Relaxed surfaces of Si6Sb3As (Pm)

Miller indices refer to the conventional cell with roughly a = 5.3 Å, b = 3.9 Å, c = 11.9 Å, beta = 104.5°. A slab's termination, or an adsorbate's site, needn't be the most stable one. Unless it was free, the lattice is the bulk crystal's, which may come from another functional.

A (001) slab (1 As, 3 Sb and 6 Si atoms), relaxed in r2SCAN+rVV10 with the first 2 atoms held:
10
Lattice="3.9147 0 0 0 5.3855 0 0 0 22.7897" pbc="T T F"
Si 1.957 4.059 11.43
Si 0 5.371 11.443
Sb 1.957 3.71 7.146
Sb 0 0.338 7.155
Si 0 1.359 9.546
Si 1.957 2.688 9.535
Si 1.957 2.693 13.336
Si 0 1.351 13.353
As 0 0.344 15.508
Sb 1.957 3.929 15.639
